Relaxed point defects in TiMoN2 (P63/mmc)

Each is one defect in a periodic cell, named by the atoms that it adds and removes. Nearby atoms may have rearranged, and its site needn't be the most stable one. Unless it was free, the lattice is the bulk crystal's, which may come from another functional.

One N vacancy (Mo36N71Ti36), relaxed in r2SCAN:
143
Lattice="-8.8221 0 0 4.4111 -7.6402 0 0 0 20.8861" pbc="T T T"
N -1.474 -7.638 -0.002
N 1.474 -7.638 -0.002
N -4.411 -2.551 -0.002
Ti -4.411 -5.942 1.153
Ti -1.47 -5.941 1.154
Ti 1.47 -5.941 1.154
Ti -5.883 -3.396 1.154
Ti -2.939 -3.396 1.154
Ti 0 -3.396 1.157
Ti -7.353 -0.85 1.154
Ti -4.411 -0.849 1.153
Ti -1.469 -0.85 1.154
N -2.941 -6.791 2.552
N 0 -6.79 2.552
N 2.941 -6.791 2.552
N -4.411 -4.245 2.552
N -1.47 -4.244 2.552
N 1.47 -4.244 2.552
N -5.882 -1.698 2.552
N -2.94 -1.698 2.552
N 0 -1.698 2.552
Mo -2.941 -5.094 3.834
Mo 0 -5.094 3.834
Mo 2.941 -5.094 3.834
Mo -4.411 -2.547 3.833
Mo -1.471 -2.547 3.834
Mo 1.471 -2.547 3.834
Mo -5.881 0 3.833
Mo -2.941 0 3.833
Mo 0 0 3.834
N -2.941 -6.791 5.222
N 0 -6.791 5.222
N 2.941 -6.791 5.222
N -4.411 -4.244 5.222
N -1.47 -4.244 5.222
N 1.47 -4.244 5.222
N -5.881 -1.698 5.222
N -2.941 -1.698 5.222
N 0 -1.698 5.222
Mo -2.941 -5.094 6.609
Mo 0 -5.094 6.609
Mo 2.941 -5.094 6.609
Mo -4.411 -2.547 6.61
Mo -1.471 -2.547 6.609
Mo 1.471 -2.547 6.609
Mo -5.881 0 6.61
Mo -2.941 0 6.61
Mo 0 0 6.609
N -2.941 -6.791 7.892
N 0 -6.79 7.891
N 2.941 -6.791 7.892
N -4.411 -4.245 7.892
N -1.47 -4.244 7.891
N 1.47 -4.244 7.891
N -5.882 -1.698 7.891
N -2.94 -1.698 7.891
N 0 -1.698 7.891
Ti -4.411 -5.942 9.29
Ti -1.47 -5.941 9.289
Ti 1.47 -5.941 9.289
Ti -5.883 -3.396 9.289
Ti -2.939 -3.396 9.289
Ti 0 -3.396 9.287
Ti -7.353 -0.85 9.289
Ti -4.411 -0.849 9.29
Ti -1.469 -0.85 9.289
N -1.474 -7.638 10.445
N 1.474 -7.638 10.445
N -4.411 -2.551 10.445
N 4.411 -7.639 10.45
N -2.942 -5.094 10.45
N 0 -5.094 10.451
N 2.942 -5.094 10.45
N -7.351 -2.546 10.451
N -1.471 -2.546 10.451
Ti -2.945 -6.789 11.617
Ti 0 -6.797 11.601
Ti 2.945 -6.789 11.617
Ti -4.411 -4.249 11.617
Ti -1.473 -4.246 11.602
Ti 1.473 -4.246 11.602
Ti -5.877 -1.695 11.601
Ti -2.946 -1.695 11.601
Ti 0 -1.694 11.602
N -1.455 -5.961 12.986
N 1.455 -5.961 12.986
N -4.411 -5.942 13.003
N -5.873 -3.373 12.986
N -2.949 -3.373 12.986
N 0 -3.396 12.992
N -7.328 -0.853 12.986
N -1.494 -0.853 12.986
N -4.411 -0.849 13.002
Mo -4.411 -7.634 14.281
Mo -1.481 -7.634 14.276
Mo 1.481 -7.634 14.276
Mo -5.876 -5.097 14.281
Mo -2.946 -5.097 14.281
Mo 0 -5.093 14.272
Mo -4.411 -2.559 14.276
Mo -1.47 -2.547 14.272
Mo 1.47 -2.547 14.272
N -1.49 -5.923 15.665
N 1.49 -5.923 15.665
N -5.888 -3.423 15.665
N -2.934 -3.423 15.665
N 0 -3.396 15.665
N -7.379 -0.841 15.665
N -4.411 -0.849 15.665
N -1.444 -0.841 15.665
Mo -4.411 -7.634 17.049
Mo -5.876 -5.097 17.049
Mo -2.946 -5.097 17.049
Mo -1.481 -7.634 17.053
Mo 1.481 -7.634 17.053
Mo 0 -5.093 17.057
Mo -4.411 -2.559 17.053
Mo -1.47 -2.547 17.057
Mo 1.47 -2.547 17.057
N -1.455 -5.961 18.344
N 1.455 -5.961 18.344
N -4.411 -5.942 18.326
N -5.873 -3.373 18.344
N -2.949 -3.373 18.344
N 0 -3.396 18.337
N -7.328 -0.853 18.344
N -1.494 -0.853 18.344
N -4.411 -0.849 18.327
Ti -2.945 -6.789 19.712
Ti 0 -6.797 19.728
Ti 2.945 -6.789 19.712
Ti -4.411 -4.249 19.712
Ti -1.473 -4.246 19.727
Ti 1.473 -4.246 19.727
Ti -5.877 -1.695 19.728
Ti -2.946 -1.695 19.728
Ti 0 -1.694 19.727
N 4.411 -7.639 20.879
N -2.942 -5.094 20.879
N 0 -5.094 20.878
N 2.942 -5.094 20.879
N -7.351 -2.546 20.878
N -1.471 -2.546 20.878
